Relaxed crystal structures

Co3TiS5 (P-6m2), relaxed in r2SCAN+rVV10:
{"group": "P-6m2", "cell": {"a": 3.608, "c": 13.702}, "sites": [["Co", "1a", 0, 0, 0], ["Co", "2h", "1/3", "2/3", 0.2319], ["Ti", "1b", 0, 0, 0.5], ["S", "1e", "2/3", "1/3", 0], ["S", "2g", 0, 0, 0.1752], ["S", "2h", "1/3", "2/3", 0.3962]]}

Co3TiS5 (Cm), relaxed in r2SCAN+rVV10:
{"group": "Cm", "cell": {"a": 6.033, "b": 3.486, "c": 15.24, "beta": 91.02}, "sites": [["Co", "2a", 0, 0, 0], ["Co", "2a", 0.3066, 0, 0.3164], ["Co", "2a", 0.6367, 0, 0.5189], ["Ti", "2a", 0.3189, 0, 0.7594], ["S", "2a", 0.3057, 0, 0.4636], ["S", "2a", 0.3321, 0, 0.0546], ["S", "2a", 0.6493, 0, 0.667], ["S", "2a", 0.9743, 0, 0.26], ["S", "2a", 0.9906, 0, 0.8514]]}

Co3TiS5 (Cm), relaxed in r2SCAN+rVV10:
{"group": "Cm", "cell": {"a": 6.269, "b": 10.869, "c": 14.418, "beta": 90.31}, "sites": [["S", "2a", 0, 0, 0], ["S", "4b", 0.003, 0.3357, -0.0041], ["Co", "2a", 0.3384, 0, 0.0503], ["Co", "4b", 0.3342, 0.333, 0.052], ["S", "2a", 0.3511, 0, 0.2018], ["S", "4b", 0.3152, 0.3215, 0.2025], ["Ti", "4b", -0.0046, 0.3335, 0.2965], ["S", "2a", 0.6393, 0, 0.3875], ["S", "4b", 0.673, 0.3224, 0.3861], ["Co", "2a", 0.6636, 0, 0.5406], ["Co", "4b", 0.6687, 0.3326, 0.5397], ["S", "2a", 0.0038, 0, 0.5911], ["S", "4b", 0.0006, 0.332, 0.5941], ["Co", "2a", 0.0099, 0, 0.7477], ["Co", "4b", 0.0014, 0.3301, 0.7479], ["S", "2a", 0.3462, 0, 0.8021], ["S", "4b", 0.3339, 0.3394, 0.8024], ["Ti", "2a", 0.6657, 0, 0.9081]]}

Co3TiS5 (C2/m), relaxed in r2SCAN+rVV10:
{"group": "C2/m", "cell": {"a": 12.305, "b": 3.389, "c": 12.782, "beta": 94.97}, "sites": [["Co", "2a", 0, 0, 0], ["Co", "2c", 0, 0, 0.5], ["Co", "4i", 0.1914, 0, 0.5979], ["Co", "4i", 0.406, 0, 0.6958], ["Ti", "4i", 0.2077, 0, 0.0975], ["S", "4i", 0.1555, 0, 0.9109], ["S", "4i", 0.3718, 0, 0.5184], ["S", "4i", 0.5699, 0, 0.1214], ["S", "4i", 0.9781, 0, 0.3244], ["S", "4i", 0.7719, 0, 0.7113]]}

Co3TiS5 (I-4), relaxed in r2SCAN+rVV10:
{"group": "I-4", "cell": {"a": 15.557, "c": 9.675}, "sites": [["Co", "2b", 0, 0, 0.5], ["Co", "2d", 0, 0.5, 0.75], ["Co", "8g", 0.4048, 0.1904, 0.51], ["Co", "8g", 0.7881, 0.8974, 0.7459], ["Co", "4e", 0, 0, 0.2525], ["Co", "8g", 0.1513, 0.95, 0.0073], ["Ti", "8g", 0.4906, 0.2433, 0.1214], ["Ti", "8g", 0.3042, 0.6609, 0.1395], ["Co", "8g", 0.6994, 0.8514, 0.126], ["Co", "8g", 0.9041, 0.4505, 0.127], ["S", "8g", 0.8922, 0.949, 0.8692], ["S", "8g", 0.3127, 0.1491, 0.8905], ["S", "8g", 0.5092, 0.7608, 0.8738], ["S", "8g", 0.7082, 0.3457, 0.88], ["S", "8g", 0.0985, 0.5585, 0.89], ["S", "8g", 0.2589, 0.0068, 0.1284], ["S", "8g", 0.6442, 0.1973, 0.1336], ["S", "8g", 0.8419, 0.7991, 0.1201], ["S", "8g", 0.0446, 0.4145, 0.1393], ["S", "8g", 0.4483, 0.6098, 0.1207]]}

Co3TiS5 (P-3m1), relaxed in r2SCAN+rVV10:
{"group": "P-3m1", "cell": {"a": 6.673, "c": 27.642}, "sites": [["Co", "3e", 0.5, 0, 0], ["S", "2d", "1/3", "2/3", 0.0496], ["S", "6i", 0.834, 0.166, 0.0501], ["Ti", "2c", 0, 0, 0.105], ["Ti", "6i", 0.5018, 0.4982, 0.1037], ["S", "2d", "2/3", "1/3", 0.1593], ["S", "6i", 0.1677, 0.8323, 0.1585], ["Co", "6i", 0.4973, 0.5027, 0.2068], ["S", "2d", "1/3", "2/3", 0.2491], ["S", "6i", 0.819, 0.181, 0.2527], ["Co", "2c", 0, 0, 0.2802], ["Co", "2d", "2/3", "1/3", 0.3034], ["Co", "2d", "1/3", "2/3", 0.3291], ["S", "2c", 0, 0, 0.3601], ["S", "6i", 0.5157, 0.4843, 0.355], ["Co", "6i", 0.8332, 0.1668, 0.4021], ["S", "2d", "2/3", "1/3", 0.4443], ["S", "6i", 0.1513, 0.8487, 0.4487], ["Co", "2d", "1/3", "2/3", 0.4753], ["Co", "1b", 0, 0, 0.5]]}

Co3TiS5 (P-3m1), relaxed in r2SCAN+rVV10:
{"group": "P-3m1", "cell": {"a": 6.74, "c": 27.378}, "sites": [["Co", "3e", 0.5, 0, 0], ["S", "2d", "1/3", "2/3", 0.0504], ["S", "6i", 0.8319, 0.1681, 0.05], ["Ti", "2c", 0, 0, 0.1002], ["Ti", "6i", 0.4975, 0.5025, 0.106], ["S", "2d", "2/3", "1/3", 0.1566], ["S", "6i", 0.1602, 0.8398, 0.1577], ["Co", "2d", "1/3", "2/3", 0.179], ["Co", "2c", 0, 0, 0.2032], ["Co", "2d", "2/3", "1/3", 0.237], ["S", "6i", 0.8503, 0.1497, 0.2571], ["S", "2d", "1/3", "2/3", 0.2598], ["Co", "6i", 0.1667, 0.8333, 0.3031], ["S", "2c", 0, 0, 0.3461], ["S", "6i", 0.484, 0.516, 0.3497], ["Co", "2d", "2/3", "1/3", 0.3759], ["Co", "2d", "1/3", "2/3", 0.4016], ["Co", "2c", 0, 0, 0.4271], ["S", "6i", 0.1828, 0.8172, 0.4533], ["S", "2d", "2/3", "1/3", 0.4575], ["Co", "3f", 0.5, 0, 0.5]]}

Co3TiS5 (P-3m1), relaxed in r2SCAN+rVV10:
{"group": "P-3m1", "cell": {"a": 6.765, "c": 27.361}, "sites": [["Co", "3e", 0.5, 0, 0], ["S", "2d", "1/3", "2/3", 0.0432], ["S", "6i", 0.8166, 0.1834, 0.0458], ["Co", "2c", 0, 0, 0.0679], ["Co", "2d", "2/3", "1/3", 0.0991], ["Co", "2d", "1/3", "2/3", 0.124], ["S", "2c", 0, 0, 0.1489], ["S", "6i", 0.5063, 0.4937, 0.1461], ["Ti", "2d", "2/3", "1/3", 0.2006], ["Ti", "6i", 0.1666, 0.8334, 0.2005], ["S", "2d", "1/3", "2/3", 0.252], ["S", "6i", 0.8272, 0.1728, 0.2549], ["Co", "2c", 0, 0, 0.2778], ["Co", "2d", "2/3", "1/3", 0.3021], ["Co", "2d", "1/3", "2/3", 0.3328], ["S", "6i", 0.5165, 0.4835, 0.3551], ["S", "2c", 0, 0, 0.3586], ["Co", "6i", 0.8337, 0.1663, 0.4014], ["S", "2d", "2/3", "1/3", 0.4442], ["S", "6i", 0.1497, 0.8503, 0.4479], ["Co", "2d", "1/3", "2/3", 0.4739], ["Co", "1b", 0, 0, 0.5]]}

Co3TiS5 (C2/m), relaxed in r2SCAN+rVV10:
{"group": "C2/m", "cell": {"a": 11.74, "b": 6.788, "c": 27.624, "beta": 90.2}, "sites": [["Co", "2a", 0, 0, 0], ["Co", "2c", 0, 0, 0.5], ["Co", "4e", 0.25, 0.25, 0], ["Co", "4f", 0.25, 0.25, 0.5], ["Co", "4i", 0.1637, 0, 0.2329], ["Co", "4i", 0.1656, 0, 0.3774], ["Co", "4i", 0.1676, 0, 0.5974], ["Co", "4i", 0.1675, 0, 0.8181], ["Co", "4i", 0.3357, 0, 0.695], ["Co", "4i", 0.4861, 0, 0.9118], ["Co", "4i", 0.4992, 0, 0.4283], ["Co", "8j", 0.0847, 0.2514, 0.6949], ["Ti", "4i", 0.0014, 0, 0.1022], ["Ti", "4i", 0.4972, 0, 0.2188], ["Ti", "8j", 0.2467, 0.2511, 0.1024], ["S", "4i", 0.0182, 0, 0.6483], ["S", "4i", 0.1652, 0, 0.1538], ["S", "4i", 0.1664, 0, 0.458], ["S", "4i", 0.1681, 0, 0.737], ["S", "4i", 0.168, 0, 0.9495], ["S", "4i", 0.3175, 0, 0.5461], ["S", "4i", 0.333, 0, 0.2628], ["S", "4i", 0.3336, 0, 0.05], ["S", "4i", 0.3451, 0, 0.846], ["S", "4i", 0.4987, 0, 0.3478], ["S", "8j", 0.08, 0.2535, 0.2628], ["S", "8j", 0.0807, 0.2645, 0.8477], ["S", "8j", 0.0856, 0.2417, 0.0473], ["S", "8j", 0.0918, 0.2254, 0.5462], ["S", "8j", 0.2429, 0.2246, 0.6483]]}

Co3TiS5 (P-3m1), relaxed in r2SCAN+rVV10:
{"group": "P-3m1", "cell": {"a": 6.781, "c": 27.632}, "sites": [["S", "2d", "1/3", "2/3", 0.0533], ["S", "6i", 0.8313, 0.1687, 0.0529], ["Ti", "2c", 0, 0, 0.0996], ["Ti", "6i", 0.4964, 0.5036, 0.1052], ["S", "2d", "2/3", "1/3", 0.1563], ["S", "6i", 0.1605, 0.8395, 0.1576], ["Co", "2d", "1/3", "2/3", 0.1789], ["Co", "2c", 0, 0, 0.2022], ["Co", "2d", "2/3", "1/3", 0.2366], ["S", "6i", 0.8504, 0.1496, 0.2561], ["S", "2d", "1/3", "2/3", 0.2584], ["Co", "6i", 0.1666, 0.8334, 0.3014], ["S", "2c", 0, 0, 0.3429], ["S", "6i", 0.4825, 0.5175, 0.3476], ["Co", "2d", "2/3", "1/3", 0.3688], ["Co", "2d", "1/3", "2/3", 0.4022], ["Co", "2c", 0, 0, 0.4206], ["S", "6i", 0.1757, 0.8243, 0.4471], ["S", "2d", "2/3", "1/3", 0.4469], ["Co", "6i", 0.8326, 0.1674, 0.4737]]}

Co3TiS5 (C2/m), relaxed in r2SCAN+rVV10:
{"group": "C2/m", "cell": {"a": 11.694, "b": 6.767, "c": 27.429, "beta": 90.03}, "sites": [["Co", "4e", 0.25, 0.25, 0], ["S", "4i", 0.3348, 0, 0.0504], ["S", "4i", 0.8332, 0, 0.0504], ["S", "8j", 0.5864, 0.2477, 0.0501], ["Ti", "4i", 0.0043, 0, 0.0993], ["Ti", "4i", 0.4996, 0, 0.104], ["Ti", "8j", 0.7512, 0.7435, 0.1054], ["S", "4i", 0.6679, 0, 0.1558], ["S", "4i", 0.1624, 0, 0.1577], ["S", "8j", 0.9217, 0.2404, 0.1564], ["Co", "4i", 0.336, 0, 0.1779], ["Co", "4i", 0.0016, 0, 0.2019], ["Co", "4i", 0.6679, 0, 0.2364], ["S", "4i", 0.852, 0, 0.2558], ["S", "8j", 0.5767, 0.276, 0.256], ["S", "4i", 0.3355, 0, 0.2583], ["Co", "4i", 0.1687, 0, 0.302], ["Co", "8j", 0.9187, 0.2498, 0.3017], ["S", "4i", 0.0008, 0, 0.3437], ["S", "4i", 0.4855, 0, 0.3481], ["S", "8j", 0.7609, 0.7248, 0.3481], ["Co", "4i", 0.6689, 0, 0.3719], ["Co", "4i", 0.337, 0, 0.4027], ["Co", "4i", 0.0003, 0, 0.422], ["S", "4i", 0.175, 0, 0.4456], ["S", "8j", 0.9167, 0.2624, 0.447], ["S", "4i", 0.674, 0, 0.4503], ["Co", "8j", 0.588, 0.251, 0.4751]]}

Co3TiS5 (P-3m1), no spin, relaxed in r2SCAN+rVV10:
{"group": "P-3m1", "cell": {"a": 6.733, "c": 27.338}, "sites": [["S", "2d", "1/3", "2/3", 0.0542], ["S", "6i", 0.8314, 0.1686, 0.0532], ["Ti", "2c", 0, 0, 0.101], ["Ti", "6i", 0.4982, 0.5018, 0.1065], ["S", "2d", "2/3", "1/3", 0.1598], ["S", "6i", 0.1605, 0.8395, 0.1595], ["Co", "2d", "1/3", "2/3", 0.1803], ["Co", "2c", 0, 0, 0.2042], ["Co", "2d", "2/3", "1/3", 0.2383], ["S", "6i", 0.8454, 0.1546, 0.2568], ["S", "2d", "1/3", "2/3", 0.2595], ["Co", "6i", 0.167, 0.833, 0.3023], ["S", "2c", 0, 0, 0.3435], ["S", "6i", 0.4861, 0.5139, 0.3489], ["Co", "2d", "2/3", "1/3", 0.3665], ["Co", "2d", "1/3", "2/3", 0.4017], ["Co", "2c", 0, 0, 0.4207], ["S", "6i", 0.1753, 0.8247, 0.4466], ["S", "2d", "2/3", "1/3", 0.4432], ["Co", "6i", 0.8301, 0.1699, 0.4735]]}

Co3TiS5 (P21/c), relaxed in r2SCAN+rVV10:
{"group": "P2_1/c", "cell": {"a": 6.722, "b": 26.752, "c": 6.756, "beta": 120.28}, "sites": [["Co", "4e", 0.0784, 0.2004, 0.4023], ["Co", "4e", 0.0779, 0.2004, 0.921], ["Co", "4e", 0.0767, 0.577, 0.9217], ["Co", "4e", 0.2555, 0.102, 0.2482], ["Co", "4e", 0.4066, 0.7081, 0.0808], ["Co", "4e", 0.4236, 0.6367, 0.5883], ["Ti", "4e", 0.2431, 0, 0.7432], ["Ti", "4e", 0.2456, 0.5047, 0.7522], ["S", "4e", 0.0515, 0.6536, 0.4032], ["S", "4e", 0.0801, 0.6594, 0.9183], ["S", "4e", 0.0929, 0.0555, 0.9272], ["S", "4e", 0.0952, 0.0548, 0.407], ["S", "4e", 0.23, 0.75, 0.2424], ["S", "4e", 0.2479, 0.2499, 0.2463], ["S", "4e", 0.4106, 0.1571, 0.5446], ["S", "4e", 0.4105, 0.1576, 0.1103], ["S", "4e", 0.418, 0.5538, 0.5831], ["S", "4e", 0.426, 0.5552, 0.0912]]}

Co3TiS5 (P21/c), no spin, relaxed in r2SCAN+rVV10:
{"group": "P2_1/c", "cell": {"a": 6.676, "b": 26.748, "c": 6.672, "beta": 120.1}, "sites": [["Co", "4e", 0.0764, 0.2003, 0.4017], ["Co", "4e", 0.0757, 0.2003, 0.9203], ["Co", "4e", 0.0794, 0.5777, 0.9213], ["Co", "4e", 0.2552, 0.102, 0.2488], ["Co", "4e", 0.4065, 0.7076, 0.08], ["Co", "4e", 0.4189, 0.6343, 0.5859], ["Ti", "4e", 0.2478, -0.0001, 0.7481], ["Ti", "4e", 0.2481, 0.5043, 0.7507], ["S", "4e", 0.0602, 0.6535, 0.4074], ["S", "4e", 0.0808, 0.6592, 0.9179], ["S", "4e", 0.0925, 0.0558, 0.9275], ["S", "4e", 0.0941, 0.0549, 0.4077], ["S", "4e", 0.2313, 0.75, 0.2425], ["S", "4e", 0.249, 0.2491, 0.2475], ["S", "4e", 0.4146, 0.1563, 0.5577], ["S", "4e", 0.4142, 0.1567, 0.1025], ["S", "4e", 0.4186, 0.555, 0.5827], ["S", "4e", 0.427, 0.5556, 0.0911]]}
